Relaxed point defects in MgTi2O5 (Cmcm)

Each is one defect in a periodic cell, named by the atoms that it adds and removes. Nearby atoms may have rearranged, and its site needn't be the most stable one. Unless it was free, the lattice is the bulk crystal's, which may come from another functional.

Cr in place of one Mg atom (CrMg9O50Ti20, charge +2, atomic moments summing to 1.8 μB), loosely relaxed in HSE06:
80
Lattice="0 -9.7247 0 0 0 10.0147 -9.3217 -4.8624 0" pbc="T T T"
Ti -7.436 -11 0.626
O -7.46 -6.671 0.636
Ti -1.869 -6.135 0.62
O -1.848 -1.812 0.635
O -9.317 -11.585 0.726
O -5.62 -11.532 0.707
Ti -3.727 -11.024 0.703
O -3.69 -6.671 0.708
Ti -9.311 -6.17 0.689
Ti -5.576 -6.161 0.703
O -7.462 -9.282 1.134
O -3.707 -9.284 1.13
O -5.602 -4.421 1.13
O -1.851 -4.42 1.134
O -9.317 -14.062 1.217
Cr -9.317 -12.72 2.517
O -7.606 -11.996 2.511
Mg -3.715 -7.856 2.512
Mg -7.45 -7.834 2.512
O -1.701 -7.138 2.512
O -5.597 -6.98 2.512
O -9.317 -6.933 2.513
Mg -5.595 -2.995 2.513
Mg -1.859 -2.973 2.512
O -3.713 -2.116 2.512
O -9.314 -14.06 3.804
O -7.459 -9.282 3.89
O -3.708 -9.284 3.893
O -5.603 -4.422 3.894
O -1.852 -4.422 3.889
O -9.314 -11.589 4.29
O -5.619 -11.533 4.319
Ti -3.727 -11.023 4.322
O -3.689 -6.67 4.317
Ti -9.311 -6.174 4.335
Ti -5.575 -6.162 4.322
Ti -7.433 -10.998 4.401
O -7.46 -6.671 4.39
Ti -1.87 -6.137 4.401
O -1.849 -1.811 4.39
O -7.456 -12.757 5.645
O -9.316 -7.855 5.6
O -5.584 -7.903 5.618
O -1.853 -7.894 5.645
O -3.725 -3.04 5.616
Ti -9.319 -13.25 5.708
Ti -3.726 -8.454 5.691
Ti -7.45 -8.401 5.68
Ti -5.589 -3.591 5.692
Ti -1.866 -3.537 5.679
O -7.485 -10.169 6.134
O -3.744 -10.183 6.135
O -9.319 -5.276 6.09
O -5.563 -5.321 6.135
O -1.823 -5.307 6.133
O -9.316 -12.47 7.517
O -5.585 -12.499 7.52
Mg -7.431 -11.618 7.519
Mg -3.734 -11.623 7.52
O -7.46 -7.622 7.519
O -3.726 -7.636 7.519
Mg -5.577 -6.762 7.519
Mg -1.88 -6.756 7.519
Mg -9.316 -6.715 7.521
O -1.851 -2.76 7.518
O -7.483 -10.17 8.904
O -3.745 -10.183 8.904
O -9.317 -5.275 8.949
O -5.564 -5.32 8.904
O -1.827 -5.306 8.903
Ti -9.319 -13.249 9.337
Ti -3.728 -8.453 9.347
Ti -5.589 -3.59 9.347
O -7.457 -12.755 9.395
Ti -7.452 -8.404 9.36
O -9.316 -7.857 9.433
O -5.585 -7.901 9.421
O -1.854 -7.893 9.392
Ti -1.866 -3.537 9.36
O -3.726 -3.039 9.423

Cr in place of one Mg atom (CrMg9O50Ti20, charge +1, atomic moments summing to 2.7 μB), loosely relaxed in HSE06:
80
Lattice="0 -9.7247 0 0 0 10.0147 -9.3217 -4.8624 0" pbc="T T T"
O -5.584 -11.534 0.642
O -7.462 -6.676 0.633
O -3.724 -6.673 0.643
O -1.85 -1.813 0.633
Ti -7.418 -11.014 0.673
Ti -3.714 -11.015 0.683
Ti -5.588 -6.156 0.684
Ti -1.884 -6.153 0.675
Ti -9.313 -6.146 0.692
O -9.315 -11.552 0.777
O -7.429 -9.282 1.142
O -3.73 -9.277 1.127
O -5.581 -4.417 1.123
O -1.882 -4.421 1.141
O -9.316 -14.089 1.17
Cr -9.316 -12.654 2.511
O -7.448 -11.95 2.51
Mg -3.747 -7.853 2.513
Mg -7.447 -7.827 2.514
O -1.862 -7.087 2.512
O -5.594 -6.963 2.513
O -9.314 -6.946 2.512
Mg -5.562 -2.99 2.51
Mg -1.861 -2.964 2.512
O -3.714 -2.102 2.511
O -9.316 -14.089 3.851
O -7.429 -9.285 3.885
O -3.731 -9.278 3.9
O -5.581 -4.415 3.897
O -1.883 -4.422 3.883
O -9.317 -11.553 4.246
Ti -7.418 -11.019 4.348
Ti -3.713 -11.018 4.341
Ti -5.59 -6.153 4.342
Ti -1.886 -6.155 4.349
Ti -9.313 -6.144 4.332
O -5.584 -11.536 4.383
O -7.461 -6.674 4.393
O -3.726 -6.672 4.384
O -1.848 -1.812 4.391
O -7.462 -12.755 5.625
O -9.316 -7.882 5.609
O -5.59 -7.909 5.643
O -1.847 -7.89 5.627
O -3.72 -3.048 5.64
Ti -9.318 -13.283 5.69
Ti -7.458 -8.422 5.682
Ti -3.726 -8.435 5.694
Ti -5.59 -3.576 5.693
Ti -1.859 -3.562 5.681
O -7.493 -10.179 6.122
O -3.708 -10.172 6.142
O -9.317 -5.293 6.121
O -5.598 -5.311 6.145
O -1.815 -5.316 6.124
O -9.317 -12.483 7.518
O -5.595 -12.48 7.518
Mg -7.453 -11.614 7.517
Mg -3.72 -11.627 7.518
O -7.465 -7.633 7.521
O -3.715 -7.617 7.52
Mg -5.591 -6.766 7.521
Mg -1.859 -6.752 7.519
Mg -9.317 -6.744 7.52
O -1.846 -2.772 7.519
O -7.493 -10.18 8.913
O -3.71 -10.173 8.894
O -9.317 -5.293 8.918
O -5.599 -5.309 8.897
O -1.816 -5.316 8.915
Ti -9.32 -13.282 9.346
Ti -3.727 -8.438 9.346
Ti -5.591 -3.571 9.344
O -7.463 -12.752 9.412
Ti -7.458 -8.425 9.358
O -9.315 -7.882 9.43
O -5.589 -7.911 9.398
O -1.847 -7.89 9.412
Ti -1.858 -3.56 9.357
O -3.72 -3.046 9.399

Cr in place of one Mg atom (CrMg9O50Ti20, atomic moments summing to 3.6 μB), loosely relaxed in HSE06:
80
Lattice="0 -9.7247 0 0 0 10.0147 -9.3217 -4.8624 0" pbc="T T T"
O -5.595 -11.552 0.623
O -7.388 -6.729 0.65
O -3.724 -6.69 0.631
O -1.926 -1.867 0.639
Ti -7.421 -11.016 0.657
Ti -3.711 -11.033 0.664
Ti -5.603 -6.17 0.658
Ti -9.317 -6.149 0.686
Ti -1.889 -6.15 0.652
O 0 -6.615 0.8
O -7.393 -9.288 1.137
O -3.722 -9.283 1.111
O -0.007 -9.147 1.129
O -5.595 -4.42 1.111
O -1.921 -4.423 1.137
O -7.436 -11.945 2.505
Mg -3.742 -7.863 2.498
Mg -7.43 -7.826 2.505
Cr 0.001 -7.771 2.491
O -1.88 -7.081 2.51
O -5.567 -6.967 2.528
Mg -5.573 -3.005 2.502
Mg -1.887 -2.965 2.506
O -3.749 -2.106 2.524
O 0 -2.157 2.579
O 0.001 -9.234 3.834
O -7.409 -9.281 3.875
O -3.745 -9.278 3.887
O -5.569 -4.418 3.887
O -1.912 -4.419 3.875
O -9.318 -11.522 4.226
Ti -7.427 -11.016 4.342
Ti -3.726 -11.016 4.332
Ti -9.316 -6.17 4.28
Ti -5.585 -6.157 4.328
Ti -1.883 -6.154 4.339
O -5.597 -11.536 4.396
O -7.447 -6.666 4.393
O -3.719 -6.673 4.4
O -1.873 -1.806 4.396
O -7.468 -12.761 5.601
O -9.32 -7.882 5.583
O -5.595 -7.912 5.638
O -1.851 -7.897 5.602
O -3.725 -3.052 5.642
Ti -7.462 -8.419 5.674
Ti -3.724 -8.431 5.69
Ti -0.002 -8.44 5.687
Ti -5.602 -3.574 5.693
Ti -1.865 -3.558 5.676
O -7.51 -10.174 6.118
O -3.724 -10.169 6.139
O -5.599 -5.307 6.143
O -1.804 -5.31 6.119
O -0.001 -0.435 6.11
O -9.319 -12.455 7.477
O -5.613 -12.473 7.498
Mg -7.475 -11.611 7.51
Mg -3.733 -11.631 7.508
O -7.473 -7.631 7.506
O -3.708 -7.611 7.495
Mg -5.59 -6.772 7.507
Mg -9.321 -6.738 7.513
Mg -1.845 -6.75 7.509
O -1.847 -2.766 7.508
O 0.001 -0.39 8.846
O -7.5 -10.17 8.904
O -3.715 -10.174 8.879
O -5.607 -5.315 8.879
O -1.819 -5.308 8.904
Ti -3.717 -8.439 9.341
Ti -0.002 -8.441 9.344
Ti -5.61 -3.578 9.342
O -7.464 -12.738 9.387
Ti -7.46 -8.415 9.361
O -9.317 -7.898 9.42
O -5.577 -7.92 9.352
O -1.858 -7.873 9.383
Ti -1.868 -3.549 9.361
O -3.741 -3.061 9.353

Fe in place of one Mg atom (FeMg9O50Ti20, atomic moments summing to 3.9 μB), relaxed in r2SCAN:
80
Lattice="0 -9.7247 0 0 0 10.0147 -9.3217 -4.8624 0" pbc="T T T"
O -9.319 -11.528 0.591
O -5.588 -11.545 0.623
O -7.454 -6.679 0.627
O -3.73 -6.681 0.621
O -1.863 -1.815 0.633
Ti -7.452 -11.023 0.663
Ti -3.724 -11.019 0.668
Ti -9.316 -6.167 0.667
Ti -5.587 -6.156 0.669
Ti -1.858 -6.162 0.663
O -9.318 -14.126 1.138
O -7.46 -9.268 1.129
O -3.733 -9.267 1.132
O -5.589 -4.404 1.132
O -1.86 -4.405 1.128
O -7.441 -11.813 2.5
Mg -7.45 -7.822 2.501
Mg -3.736 -7.821 2.502
Fe 0.001 -7.837 2.509
O -9.318 -6.975 2.505
O -5.591 -6.976 2.501
O -1.877 -6.95 2.499
Mg -5.582 -2.958 2.501
Mg -1.866 -2.959 2.501
O -3.727 -2.115 2.503
O -9.319 -14.13 3.868
O -7.457 -9.268 3.873
O -3.73 -9.268 3.871
O -5.592 -4.404 3.871
O -1.863 -4.405 3.873
Ti -7.453 -11.022 4.34
Ti -3.726 -11.021 4.334
Ti -9.316 -6.175 4.333
Ti -5.586 -6.157 4.334
Ti -1.859 -6.159 4.342
O -9.32 -11.527 4.405
O -5.589 -11.545 4.381
O -7.452 -6.679 4.379
O -3.729 -6.683 4.381
O -1.865 -1.817 4.375
O -7.458 -12.772 5.638
O -9.321 -7.904 5.622
O -5.592 -7.911 5.637
O -1.863 -7.91 5.636
O -3.728 -3.047 5.636
Ti -7.457 -8.43 5.676
Ti -3.733 -8.432 5.676
Ti -0.002 -8.431 5.687
Ti -5.593 -3.567 5.677
Ti -1.869 -3.567 5.675
O -7.448 -10.179 6.143
O -3.726 -10.183 6.14
O -9.32 -5.319 6.139
O -5.589 -5.319 6.139
O -1.872 -5.317 6.143
O -5.59 -12.473 7.508
Mg -7.45 -11.629 7.508
Mg -3.724 -11.632 7.509
O -7.461 -7.607 7.508
O -3.729 -7.612 7.509
O 0 -7.606 7.51
Mg -5.595 -6.769 7.509
Mg -1.871 -6.767 7.508
O -1.859 -2.745 7.507
Mg 0 -1.905 7.512
O -7.442 -10.179 8.873
O -3.724 -10.182 8.879
O -5.592 -5.319 8.878
O -1.876 -5.317 8.872
O 0 -0.454 8.885
Ti -7.46 -8.432 9.342
Ti -3.735 -8.429 9.341
Ti -0.002 -8.423 9.334
Ti -5.592 -3.567 9.341
Ti -1.867 -3.571 9.342
O -7.456 -12.771 9.382
O -5.594 -7.909 9.381
O -1.865 -7.909 9.385
O -3.726 -3.046 9.38
O 0 -3.043 9.39

Fe in place of one Mg atom (FeMg9O50Ti20, charge +2, atomic moments summing to 3.9 μB), relaxed in r2SCAN:
80
Lattice="0 -9.7247 0 0 0 10.0147 -9.3217 -4.8624 0" pbc="T T T"
Ti -7.418 -10.991 0.589
O -7.462 -6.676 0.624
Ti -1.893 -6.131 0.587
O -1.856 -1.816 0.623
O -9.319 -11.551 0.742
O -5.615 -11.535 0.697
Ti -3.723 -11.026 0.686
O -3.702 -6.675 0.698
Ti -5.588 -6.165 0.688
Ti -9.316 -6.139 0.696
O -7.452 -9.273 1.132
O -3.722 -9.278 1.126
O -5.597 -4.415 1.124
O -1.871 -4.413 1.131
O -9.32 -14.073 1.18
O -7.56 -12.022 2.501
Mg -3.739 -7.862 2.502
Mg -7.457 -7.828 2.503
Fe 0.001 -7.685 2.501
O -1.757 -7.161 2.502
O -9.32 -6.954 2.502
O -5.604 -6.99 2.502
Mg -5.578 -2.999 2.5
Mg -1.86 -2.968 2.501
O -3.713 -2.127 2.501
O -9.32 -14.072 3.822
O -7.452 -9.273 3.874
O -3.723 -9.278 3.878
O -5.598 -4.414 3.876
O -1.871 -4.412 3.872
O -9.32 -11.55 4.263
O -5.615 -11.536 4.306
Ti -3.723 -11.028 4.316
O -3.702 -6.674 4.305
Ti -5.589 -6.162 4.317
Ti -9.316 -6.138 4.308
Ti -7.419 -10.993 4.414
O -7.462 -6.675 4.38
Ti -1.895 -6.13 4.417
O -1.855 -1.816 4.38
O -7.463 -12.757 5.632
O -5.588 -7.901 5.617
O -1.857 -7.894 5.635
O -3.733 -3.04 5.615
O 0.001 -3.017 5.617
Ti -3.73 -8.451 5.681
Ti -7.46 -8.389 5.668
Ti -0.001 -8.419 5.688
Ti -5.595 -3.591 5.681
Ti -1.866 -3.527 5.668
O -7.481 -10.179 6.137
O -3.746 -10.193 6.134
O -9.321 -5.302 6.11
O -5.569 -5.331 6.136
O -1.834 -5.317 6.14
O -9.319 -12.468 7.509
O -5.594 -12.491 7.508
Mg -7.448 -11.638 7.508
Mg -3.743 -11.634 7.508
O -7.458 -7.613 7.51
O -3.726 -7.628 7.51
Mg -5.577 -6.773 7.51
Mg -1.872 -6.777 7.51
O -1.863 -2.751 7.509
Mg 0.001 -1.882 7.509
O -7.481 -10.18 8.879
O -3.747 -10.194 8.882
O -5.571 -5.33 8.884
O -1.834 -5.317 8.879
O 0.001 -0.44 8.909
Ti -3.731 -8.453 9.337
Ti -0.003 -8.419 9.329
Ti -5.596 -3.589 9.336
Ti -1.865 -3.527 9.35
O -7.464 -12.756 9.385
Ti -7.46 -8.391 9.351
O -9.32 -7.88 9.402
O -5.588 -7.902 9.402
O -1.857 -7.895 9.383
O -3.733 -3.04 9.402

Fe in place of one Mg atom (FeMg9O50Ti20, charge +4, atomic moments summing to 2 μB), loosely relaxed in r2SCAN:
80
Lattice="0 -9.7247 0 0 0 10.0147 -9.3217 -4.8624 0" pbc="T T T"
Ti -7.427 -10.98 0.591
O -7.458 -6.676 0.624
Ti -1.885 -6.118 0.59
O -1.862 -1.819 0.624
O -5.634 -11.532 0.746
Ti -3.738 -11.027 0.696
O -3.684 -6.668 0.747
Ti -9.316 -6.248 0.653
Ti -5.575 -6.167 0.7
O -9.318 -11.584 0.777
O -7.47 -9.265 1.127
O -3.707 -9.28 1.12
O -5.615 -4.418 1.123
O -1.853 -4.405 1.128
O -9.319 -13.996 1.266
Fe -9.321 -12.735 2.504
O -7.629 -12.079 2.503
Mg -3.77 -7.885 2.501
Mg -7.451 -7.831 2.501
O -1.688 -7.215 2.501
O -5.613 -6.993 2.501
Mg -5.545 -3.024 2.502
Mg -1.868 -2.972 2.502
O -3.705 -2.126 2.501
O -0.001 -2.056 2.502
O -9.319 -13.995 3.737
O -7.471 -9.264 3.876
O -3.707 -9.28 3.881
O -5.611 -4.419 3.882
O -1.855 -4.405 3.875
O -9.32 -11.584 4.225
O -5.633 -11.529 4.257
Ti -3.738 -11.027 4.306
O -3.683 -6.67 4.256
Ti -5.573 -6.166 4.305
Ti -7.426 -10.98 4.41
O -7.457 -6.674 4.378
Ti -9.316 -6.251 4.353
Ti -1.886 -6.118 4.413
O -1.862 -1.82 4.38
O -7.467 -12.742 5.628
O -5.576 -7.905 5.61
O -1.852 -7.883 5.632
O -9.321 -7.832 5.577
O -3.745 -3.045 5.609
Ti -3.724 -8.473 5.683
Ti -7.432 -8.385 5.669
Ti -0.001 -8.348 5.701
Ti -5.601 -3.609 5.684
Ti -1.893 -3.523 5.67
O -0.001 -0.395 6.04
O -7.481 -10.174 6.132
O -3.767 -10.207 6.13
O -5.554 -5.343 6.13
O -1.834 -5.313 6.133
O -9.318 -12.452 7.509
O -5.602 -12.509 7.508
Mg -7.421 -11.611 7.51
Mg -3.754 -11.634 7.509
O -7.471 -7.608 7.509
O -3.719 -7.645 7.508
Mg -5.567 -6.773 7.508
Mg -1.899 -6.753 7.509
Mg -9.321 -6.683 7.51
O -1.85 -2.746 7.509
O -7.477 -10.172 8.887
O -3.766 -10.205 8.887
O -5.549 -5.344 8.888
O -1.834 -5.313 8.885
O -0.001 -0.395 8.98
Ti -3.724 -8.47 9.333
Ti -7.433 -8.382 9.347
Ti -0.001 -8.349 9.322
Ti -5.601 -3.611 9.334
Ti -1.892 -3.523 9.347
O -7.467 -12.743 9.387
O -5.576 -7.904 9.408
O -1.853 -7.882 9.385
O -3.746 -3.044 9.407
O 0 -2.97 9.441

Fe in place of one Mg atom (FeMg9O50Ti20, charge -2, atomic moments summing to 2.1 μB), loosely relaxed in r2SCAN:
80
Lattice="0 -9.7247 0 0 0 10.0147 -9.3217 -4.8624 0" pbc="T T T"
O -9.32 -11.525 0.605
O -5.589 -11.543 0.633
O -7.45 -6.681 0.636
O -3.724 -6.687 0.636
Ti -1.863 -6.156 0.645
O -1.864 -1.82 0.627
Ti -7.449 -11.021 0.653
Ti -3.722 -11.025 0.667
Ti -9.313 -6.19 0.661
Ti -5.585 -6.16 0.661
O -7.459 -9.272 1.138
O -3.719 -9.272 1.14
O -0.003 -9.283 1.132
O -5.595 -4.408 1.142
O -1.865 -4.408 1.136
O -7.447 -11.816 2.507
Fe -0.001 -7.86 2.496
Mg -7.451 -7.819 2.504
Mg -3.73 -7.815 2.5
O -9.319 -6.99 2.498
O -5.587 -6.992 2.503
O -1.865 -6.951 2.508
Mg -5.582 -2.956 2.501
Mg -1.862 -2.959 2.502
O -3.725 -2.13 2.499
O -7.464 -9.272 3.87
O -3.72 -9.268 3.863
O 0.001 -9.275 3.871
O -5.589 -4.407 3.863
O -1.85 -4.407 3.869
Ti -7.443 -11.027 4.345
Ti -3.719 -11.022 4.341
Ti -5.588 -6.161 4.336
Ti -1.86 -6.16 4.344
O -9.32 -11.517 4.419
O -5.585 -11.541 4.373
O -7.451 -6.677 4.361
O -3.727 -6.681 4.375
Ti -9.316 -6.182 4.35
O -1.862 -1.814 4.365
O -7.457 -12.769 5.63
O -5.595 -7.906 5.634
O -1.866 -7.907 5.641
O 0 -3.05 5.639
O -3.728 -3.043 5.635
Ti -7.457 -8.43 5.676
Ti -3.736 -8.423 5.67
Ti -0.004 -8.417 5.69
Ti -5.593 -3.56 5.675
Ti -1.87 -3.565 5.681
O -3.729 -10.179 6.143
O -9.321 -5.317 6.139
O -5.598 -5.317 6.142
O -7.436 -10.175 6.156
O -1.886 -5.314 6.154
O -5.593 -12.462 7.507
O -9.321 -12.449 7.509
Mg -7.449 -11.632 7.51
Mg -3.73 -11.632 7.507
O -7.46 -7.592 7.511
O -3.737 -7.598 7.51
Mg -5.596 -6.769 7.506
Mg -1.875 -6.773 7.508
O -1.864 -2.727 7.507
Mg 0 -1.907 7.509
O -7.452 -10.177 8.869
O -3.734 -10.181 8.874
O -9.318 -5.317 8.876
O -5.588 -5.321 8.874
O -1.869 -5.316 8.869
Ti -7.459 -8.422 9.341
Ti -3.734 -8.425 9.341
Ti -0.002 -8.422 9.326
Ti -5.595 -3.563 9.347
Ti -1.873 -3.557 9.344
O -7.46 -12.772 9.378
O -5.593 -7.909 9.386
O -1.865 -7.912 9.374
O -3.732 -3.044 9.378
O -0.001 -3.049 9.384

Fe in place of one Mg atom (FeMg9O50Ti20, charge -1, atomic moments summing to 3 μB), loosely relaxed in r2SCAN:
80
Lattice="0 -9.7247 0 0 0 10.0147 -9.3217 -4.8624 0" pbc="T T T"
O -9.318 -11.518 0.588
O -5.589 -11.544 0.621
O -7.452 -6.683 0.637
O -3.727 -6.681 0.632
O -1.863 -1.818 0.636
Ti -7.446 -11.025 0.659
Ti -3.717 -11.02 0.669
Ti -9.314 -6.173 0.663
Ti -5.591 -6.16 0.663
Ti -1.864 -6.164 0.655
O -9.312 -14.129 1.138
O -7.466 -9.271 1.132
O -3.729 -9.267 1.137
O -5.59 -4.406 1.135
O -1.852 -4.409 1.13
Fe -9.32 -12.707 2.51
O -7.445 -11.81 2.5
Mg -7.451 -7.817 2.502
Mg -3.733 -7.819 2.502
O -9.318 -6.986 2.506
O -5.586 -6.986 2.504
O -1.867 -6.947 2.499
Mg -5.582 -2.959 2.501
Mg -1.864 -2.955 2.501
O -3.73 -2.126 2.502
O -9.317 -14.133 3.868
O -7.46 -9.269 3.871
O -3.725 -9.268 3.866
O -5.591 -4.407 3.867
O -1.859 -4.409 3.872
Ti -7.445 -11.022 4.346
Ti -3.72 -11.02 4.336
Ti -9.316 -6.18 4.338
Ti -5.59 -6.161 4.335
Ti -1.862 -6.163 4.348
O -9.318 -11.519 4.407
O -5.591 -11.546 4.378
O -7.451 -6.681 4.373
O -3.724 -6.681 4.377
O -1.866 -1.82 4.371
O -7.454 -12.77 5.638
O -5.598 -7.91 5.637
O -1.864 -7.907 5.638
O -0.003 -3.051 5.628
O -3.725 -3.048 5.635
Ti -7.454 -8.425 5.675
Ti -3.731 -8.428 5.676
Ti -0.004 -8.431 5.694
Ti -5.599 -3.567 5.675
Ti -1.874 -3.564 5.673
O -7.442 -10.176 6.147
O -3.727 -10.182 6.142
O -5.594 -5.319 6.142
O -1.879 -5.314 6.146
O -0.002 -0.459 6.143
O -9.321 -12.451 7.508
O -5.585 -12.467 7.509
Mg -7.448 -11.632 7.509
Mg -3.725 -11.63 7.51
O -7.466 -7.602 7.507
O -3.735 -7.602 7.507
Mg -5.598 -6.77 7.508
Mg -1.874 -6.771 7.508
O -1.861 -2.743 7.508
Mg -0.003 -1.906 7.513
O -7.436 -10.175 8.869
O -3.722 -10.181 8.877
O -5.596 -5.319 8.875
O -1.887 -5.314 8.867
O -0.006 -0.456 8.881
Ti -7.455 -8.427 9.344
Ti -3.732 -8.427 9.343
Ti -0.004 -8.423 9.33
Ti -5.598 -3.565 9.343
Ti -1.872 -3.567 9.344
O -7.452 -12.769 9.381
O -5.6 -7.906 9.374
O -1.866 -7.905 9.378
O -0.003 -3.052 9.383
O -3.723 -3.047 9.386

Fe in place of one Mg atom (FeMg9O50Ti20, charge +3, atomic moments summing to 2.9 μB), loosely relaxed in r2SCAN:
80
Lattice="0 -9.7247 0 0 0 10.0147 -9.3217 -4.8624 0" pbc="T T T"
Ti -7.406 -10.997 0.626
O -7.465 -6.675 0.63
Ti -1.905 -6.136 0.625
O -1.854 -1.816 0.629
O -5.61 -11.527 0.702
Ti -3.724 -11.021 0.687
O -3.706 -6.667 0.704
Ti -9.317 -6.201 0.676
Ti -5.586 -6.16 0.689
O -9.319 -11.569 0.867
O -7.442 -9.271 1.137
O -3.729 -9.274 1.119
O -5.591 -4.412 1.117
O -1.882 -4.411 1.137
O -9.32 -14.014 1.241
Fe -9.321 -12.677 2.502
O -7.543 -12.081 2.501
Mg -3.756 -7.876 2.503
Mg -7.445 -7.825 2.503
O -1.773 -7.223 2.502
O -5.606 -6.979 2.502
Mg -5.562 -3.013 2.5
Mg -1.874 -2.965 2.501
O -3.712 -2.117 2.501
O 0.001 -2.068 2.502
O -9.318 -14.014 3.762
O -7.441 -9.272 3.868
O -3.73 -9.275 3.886
O -5.59 -4.411 3.884
O -1.882 -4.41 3.865
O -9.32 -11.569 4.136
O -5.61 -11.528 4.301
Ti -3.724 -11.023 4.315
O -3.707 -6.665 4.3
Ti -9.317 -6.2 4.327
Ti -5.587 -6.158 4.316
Ti -7.407 -11 4.377
O -7.464 -6.674 4.374
Ti -1.906 -6.135 4.38
O -1.853 -1.816 4.374
O -7.475 -12.739 5.609
O -5.587 -7.909 5.625
O -1.845 -7.876 5.612
O -3.733 -3.049 5.622
O 0 -2.978 5.573
Ti -3.725 -8.455 5.687
Ti -7.45 -8.4 5.667
Ti -0.001 -8.379 5.687
Ti -5.6 -3.595 5.686
Ti -1.876 -3.539 5.667
O -7.523 -10.185 6.117
O -3.73 -10.194 6.137
O -5.587 -5.332 6.139
O -1.793 -5.325 6.119
O 0 -0.409 6.066
O -9.319 -12.472 7.509
O -5.607 -12.488 7.508
Mg -7.446 -11.616 7.508
Mg -3.74 -11.638 7.508
O -7.479 -7.623 7.51
O -3.714 -7.625 7.509
Mg -5.582 -6.777 7.51
Mg -1.874 -6.756 7.51
Mg -9.32 -6.707 7.509
O -1.841 -2.76 7.509
O -7.521 -10.186 8.899
O -3.731 -10.195 8.88
O -5.587 -5.331 8.881
O -1.793 -5.323 8.9
O 0 -0.409 8.953
Ti -3.726 -8.457 9.332
Ti -0.002 -8.379 9.332
Ti -5.601 -3.593 9.33
Ti -1.876 -3.537 9.35
O -7.476 -12.738 9.407
Ti -7.449 -8.401 9.351
O -5.587 -7.91 9.394
O -1.846 -7.877 9.406
O -9.32 -7.841 9.446
O -3.734 -3.048 9.394
